Relaxed structures: LiIn2AsS2

In LiIn2AsS2, every As atom was replaced by P, Sb or Bi. Each began in the structure of LiIn2AsS2, and the atoms and the lattice relaxed within its symmetry.

LiIn2AsS2 (I-4m2), relaxed in GAM (VASP):
{"group": "I-4m2", "cell": {"a": 4.216, "c": 17.564}, "sites": [["As", "2c", 0, 0.5, 0.25], ["In", "4e", 0, 0, 0.3417], ["Li", "2a", 0, 0, 0], ["S", "4f", 0, 0.5, 0.5768]]}

LiIn2AsS2 (I-4m2), relaxed in vdW-DF-cx (SIESTA):
{"group": "I-4m2", "cell": {"a": 4.178, "c": 17.193}, "sites": [["As", "2c", 0, 0.5, 0.25], ["In", "4e", 0, 0, 0.3423], ["Li", "2a", 0, 0, 0], ["S", "4f", 0, 0.5, 0.5736]]}

LiIn2PS2 (I-4m2), relaxed in PBEsol (VASP):
{"group": "I-4m2", "cell": {"a": 4.055, "c": 17.033}, "sites": [["In", "4e", 0, 0, 0.3378], ["Li", "2a", 0, 0, 0], ["P", "2c", 0, 0.5, 0.25], ["S", "4f", 0, 0.5, 0.577]]}

LiIn2PS2 (I-4m2), relaxed in GAM (VASP):
{"group": "I-4m2", "cell": {"a": 4.113, "c": 17.432}, "sites": [["In", "4e", 0, 0, 0.3361], ["Li", "2a", 0, 0, 0], ["P", "2c", 0, 0.5, 0.25], ["S", "4f", 0, 0.5, 0.5802]]}

LiIn2PS2 (I-4m2), relaxed in vdW-DF-cx (SIESTA):
{"group": "I-4m2", "cell": {"a": 4.104, "c": 17.179}, "sites": [["In", "4e", 0, 0, 0.3379], ["Li", "2a", 0, 0, 0], ["P", "2c", 0, 0.5, 0.25], ["S", "4f", 0, 0.5, 0.5763]]}

LiIn2SbS2 (I-4m2), relaxed in PBEsol (VASP):
{"group": "I-4m2", "cell": {"a": 4.298, "c": 16.821}, "sites": [["In", "4e", 0, 0, 0.3527], ["Li", "2a", 0, 0, 0], ["S", "4f", 0, 0.5, 0.5667], ["Sb", "2c", 0, 0.5, 0.25]]}

LiIn2SbS2 (I-4m2), relaxed in GAM (VASP):
{"group": "I-4m2", "cell": {"a": 4.381, "c": 17.675}, "sites": [["In", "4e", 0, 0, 0.3508], ["Li", "2a", 0, 0, 0], ["S", "4f", 0, 0.5, 0.5712], ["Sb", "2c", 0, 0.5, 0.25]]}

LiIn2SbS2 (I-4m2), relaxed in vdW-DF-cx (SIESTA):
{"group": "I-4m2", "cell": {"a": 4.36, "c": 16.882}, "sites": [["In", "4e", 0, 0, 0.3527], ["Li", "2a", 0, 0, 0], ["S", "4f", 0, 0.5, 0.5659], ["Sb", "2c", 0, 0.5, 0.25]]}

LiIn2BiS2 (I-4m2), relaxed in GAM (VASP):
{"group": "I-4m2", "cell": {"a": 4.446, "c": 18.041}, "sites": [["Bi", "2c", 0, 0.5, 0.25], ["In", "4e", 0, 0, 0.3568], ["Li", "2a", 0, 0, 0], ["S", "4f", 0, 0.5, 0.5678]]}

LiIn2BiS2 (I-4m2), relaxed in vdW-DF-cx (SIESTA):
{"group": "I-4m2", "cell": {"a": 4.429, "c": 16.83}, "sites": [["Bi", "2c", 0, 0.5, 0.25], ["In", "4e", 0, 0, 0.3581], ["Li", "2a", 0, 0, 0], ["S", "4f", 0, 0.5, 0.562]]}

LiIn2SbS2 (I-4m2), held on the lattice of LiIn2AsS2, relaxed in r2SCAN (VASP):
{"group": "I-4m2", "cell": {"a": 4.142, "c": 17.189}, "sites": [["In", "4e", 0, 0, 0.3525], ["Li", "2a", 0, 0, 0], ["S", "4f", 0, 0.5, 0.5666], ["Sb", "2c", 0, 0.5, 0.25]]}

LiIn2SbS2 (I-4m2), held on the lattice of LiIn2AsS2, relaxed in PBEsol (VASP):
{"group": "I-4m2", "cell": {"a": 4.13, "c": 17.018}, "sites": [["In", "4e", 0, 0, 0.3533], ["Li", "2a", 0, 0, 0], ["S", "4f", 0, 0.5, 0.5651], ["Sb", "2c", 0, 0.5, 0.25]]}

LiIn2SbS2 (I-4m2), held on the lattice of LiIn2AsS2, relaxed in GAM (VASP):
{"group": "I-4m2", "cell": {"a": 4.217, "c": 17.547}, "sites": [["In", "4e", 0, 0, 0.3522], ["Li", "2a", 0, 0, 0], ["S", "4f", 0, 0.5, 0.5684], ["Sb", "2c", 0, 0.5, 0.25]]}

LiIn2SbS2 (I-4m2), held on the lattice of LiIn2AsS2, relaxed in vdW-DF-cx (SIESTA):
{"group": "I-4m2", "cell": {"a": 4.181, "c": 17.175}, "sites": [["In", "4e", 0, 0, 0.3529], ["Li", "2a", 0, 0, 0], ["S", "4f", 0, 0.5, 0.565], ["Sb", "2c", 0, 0.5, 0.25]]}
